Relaxed structures from a DFT study of the gas-phase ligand exchange Mo(N(CH3)2)4 + Al(CH3)2Cl → Mo(N(CH3)2)3Cl + Al(N(CH3)2)(CH3)2

They can include metastable forms and fragments. Learned potentials proposed many of the starting structures.

A free molecule (8 C, 24 H, 1 Mo and 4 N atoms, singlet), relaxed in ωB97X-D3(BJ):
37
pbc="F F F"
Mo 0 0 0
C -0.143 -1.493 -2.57
H 0.943 -1.412 -2.41
H -0.36 -1.152 -3.602
H -0.423 -2.563 -2.511
N -0.851 -0.688 -1.59
C -2.293 -0.795 -1.721
H -2.637 -0.413 -2.702
H -2.643 -1.843 -1.634
H -2.788 -0.202 -0.936
C 2.117 1.314 -1.628
H 3.036 0.907 -2.094
H 2.289 2.394 -1.448
H 1.296 1.213 -2.354
N 1.789 0.602 -0.405
C 2.815 0.744 0.613
H 2.509 0.224 1.533
H 3.008 1.806 0.864
H 3.776 0.305 0.278
C 1.056 -2.469 1.281
H 0.643 -3.433 0.922
H 1.885 -2.182 0.615
H 1.477 -2.646 2.29
N 0.051 -1.421 1.305
C -1.094 -1.768 2.129
H -0.8 -1.903 3.188
H -1.846 -0.965 2.086
H -1.574 -2.71 1.798
C -1.579 2.517 -0.172
H -1.01 3.467 -0.151
H -2.619 2.748 0.134
H -1.606 2.155 -1.212
N -0.99 1.508 0.69
C -0.879 1.95 2.069
H -0.285 2.881 2.161
H -0.394 1.171 2.677
H -1.877 2.151 2.507

A free molecule (6 C, 1 Cl, 18 H, 1 Mo and 3 N atoms, singlet), relaxed in ωB97X-D3(BJ):
29
pbc="F F F"
Mo -0.164 0.492 0.696
C 0.968 -1.912 1.975
H 1.316 -1.817 3.021
H 1.498 -2.767 1.517
H -0.108 -2.134 1.988
N 1.215 -0.686 1.227
C 2.621 -0.306 1.235
H 3.241 -1.077 0.741
H 2.995 -0.181 2.268
H 2.757 0.646 0.701
C 1.335 0.916 -1.877
H 2.111 1.657 -2.145
H 0.783 0.661 -2.803
H 1.838 0.006 -1.518
N 0.449 1.437 -0.852
C -0.286 2.614 -1.285
H -0.857 2.428 -2.215
H 0.396 3.465 -1.469
H -0.992 2.93 -0.498
C -1.556 -1.854 -0.58
H -1.75 -1.764 -1.666
H -2.299 -2.563 -0.167
H -0.555 -2.288 -0.445
N -1.638 -0.567 0.087
C -2.924 0.086 -0.098
H -3.735 -0.485 0.391
H -2.91 1.087 0.364
H -3.184 0.197 -1.169
Cl -0.565 1.78 2.574

A free molecule (6 C, 1 Cl, 18 H, 1 Mo and 3 N atoms, triplet), relaxed in ωB97X-D3(BJ):
29
pbc="F F F"
Mo -0.398 0.622 0.143
C -2.421 -1.135 -1.137
H -2.006 -0.581 -1.992
H -2.37 -2.215 -1.372
H -3.488 -0.861 -1.032
N -1.67 -0.836 0.072
C -2.17 -1.54 1.241
H -2.113 -2.635 1.091
H -1.57 -1.281 2.126
H -3.224 -1.282 1.451
C 1.5 -0.192 -1.956
H 1.561 -1.009 -1.22
H 1.215 -0.637 -2.928
H 2.512 0.242 -2.068
N 0.538 0.808 -1.532
C 0.451 1.933 -2.449
H 0.129 1.597 -3.453
H -0.269 2.675 -2.08
H 1.433 2.431 -2.56
C 1.416 1.274 2.474
H 0.874 2.225 2.406
H 1.412 0.942 3.529
H 2.47 1.448 2.181
N 0.789 0.27 1.627
C 1.465 -1.014 1.7
H 1.466 -1.396 2.739
H 0.949 -1.759 1.074
H 2.519 -0.947 1.366
Cl -0.998 2.854 0.558

An intermediate (1 Al, 10 C, 1 Cl, 30 H, 1 Mo and 4 N atoms, singlet), relaxed in ωB97X-D3(BJ):
47
pbc="F F F"
Mo 0.247 -0.498 0.035
C 0.616 -2.267 -2.26
H 1.638 -2.04 -1.929
H 0.549 -2.05 -3.343
H 0.453 -3.354 -2.131
N -0.373 -1.495 -1.508
C -1.709 -1.917 -1.911
H -1.803 -1.848 -3.01
H -1.91 -2.966 -1.622
H -2.478 -1.282 -1.464
C 3.08 0.387 0.337
H 3.316 1.467 0.387
H 3.992 -0.131 -0.015
H 2.851 0.033 1.352
N 1.959 0.121 -0.553
C 2.233 0.571 -1.911
H 1.348 0.423 -2.546
H 3.075 0.003 -2.349
H 2.508 1.642 -1.937
C -0.018 -2.219 2.586
H 0.666 -2.391 3.438
H -0.774 -1.491 2.898
H -0.531 -3.176 2.37
N 0.742 -1.732 1.444
C 1.894 -2.604 1.217
H 1.576 -3.653 1.059
H 2.463 -2.288 0.333
H 2.577 -2.593 2.088
C 0.167 2.569 -0.241
H 1.248 2.7 -0.075
H -0.336 3.524 -0.002
H -0.001 2.354 -1.305
N -0.369 1.48 0.59
C -0.014 1.708 2.002
H 1.077 1.643 2.155
H -0.504 0.956 2.635
H -0.349 2.707 2.33
Al -2.29 1.368 0.324
C -3.234 2.534 1.586
H -3.037 2.279 2.64
H -4.326 2.464 1.437
H -2.967 3.598 1.448
C -2.664 1.523 -1.598
H -1.925 0.999 -2.228
H -2.682 2.581 -1.914
H -3.653 1.102 -1.847
Cl -2.326 -0.742 1.009

The reactants' complex (1 Al, 10 C, 1 Cl, 30 H, 1 Mo and 4 N atoms, singlet), relaxed in ωB97X-V:
47
pbc="F F F"
Mo 0.264 -0.512 0.026
C 0.651 -2.276 -2.286
H 1.676 -2.057 -1.954
H 0.585 -2.051 -3.37
H 0.482 -3.365 -2.166
N -0.339 -1.505 -1.531
C -1.674 -1.923 -1.947
H -1.762 -1.835 -3.048
H -1.873 -2.98 -1.679
H -2.451 -1.299 -1.493
C 3.098 0.377 0.364
H 3.334 1.459 0.41
H 4.015 -0.142 0.021
H 2.862 0.027 1.381
N 1.985 0.107 -0.539
C 2.288 0.551 -1.896
H 1.418 0.401 -2.554
H 3.142 -0.018 -2.313
H 2.564 1.623 -1.92
C -0.039 -2.238 2.58
H 0.633 -2.381 3.449
H -0.82 -1.524 2.866
H -0.522 -3.212 2.368
N 0.737 -1.751 1.444
C 1.897 -2.621 1.245
H 1.586 -3.674 1.093
H 2.486 -2.313 0.368
H 2.564 -2.6 2.13
C 0.137 2.557 -0.295
H 1.222 2.695 -0.142
H -0.365 3.516 -0.061
H -0.042 2.332 -1.357
N -0.387 1.473 0.559
C -0.002 1.732 1.962
H 1.095 1.68 2.093
H -0.472 0.989 2.625
H -0.336 2.736 2.279
Al -2.338 1.391 0.345
C -3.228 2.556 1.652
H -3.008 2.287 2.7
H -4.325 2.502 1.532
H -2.953 3.62 1.52
C -2.772 1.57 -1.566
H -2.069 1.036 -2.231
H -2.784 2.63 -1.88
H -3.78 1.17 -1.78
Cl -2.378 -0.74 0.995

An intermediate (1 Al, 10 C, 1 Cl, 30 H, 1 Mo and 4 N atoms, singlet), relaxed in ωB97X-D3(BJ):
47
pbc="F F F"
Mo 0.251 0.53 0.28
C -0.076 -1.52 -2.043
H 0.593 -2.177 -1.471
H 0.535 -0.913 -2.727
H -0.739 -2.159 -2.655
N -0.86 -0.692 -1.118
C -1.716 0.255 -1.848
H -1.12 0.981 -2.43
H -2.384 -0.271 -2.551
H -2.346 0.81 -1.136
C 1.849 1.379 -2.189
H 2.68 0.813 -2.656
H 2.028 2.451 -2.403
H 0.919 1.092 -2.695
N 1.764 1.134 -0.763
C 2.923 1.692 -0.081
H 2.875 1.471 0.995
H 2.968 2.792 -0.201
H 3.869 1.275 -0.478
C 0.882 -0.964 2.822
H 1.77 -0.777 3.453
H 0.055 -0.343 3.182
H 0.592 -2.023 2.943
N 1.189 -0.663 1.433
C 2.359 -1.412 0.982
H 2.193 -2.499 1.088
H 2.578 -1.193 -0.071
H 3.247 -1.149 1.587
C -0.511 3.33 -0.085
H 0.065 4.237 0.181
H -1.579 3.613 -0.149
H -0.187 3.014 -1.088
N -0.3 2.27 0.884
C -0.681 2.638 2.23
H -0.164 3.565 2.542
H -0.413 1.841 2.935
H -1.772 2.807 2.31
Al -1.961 -1.806 0.03
C -3.734 -2.1 -0.764
H -4.313 -1.171 -0.903
H -4.338 -2.761 -0.119
H -3.669 -2.599 -1.748
C -0.96 -3.385 0.626
H -0.96 -4.175 -0.146
H -1.434 -3.822 1.523
H 0.089 -3.177 0.886
Cl -2.056 -0.238 1.605
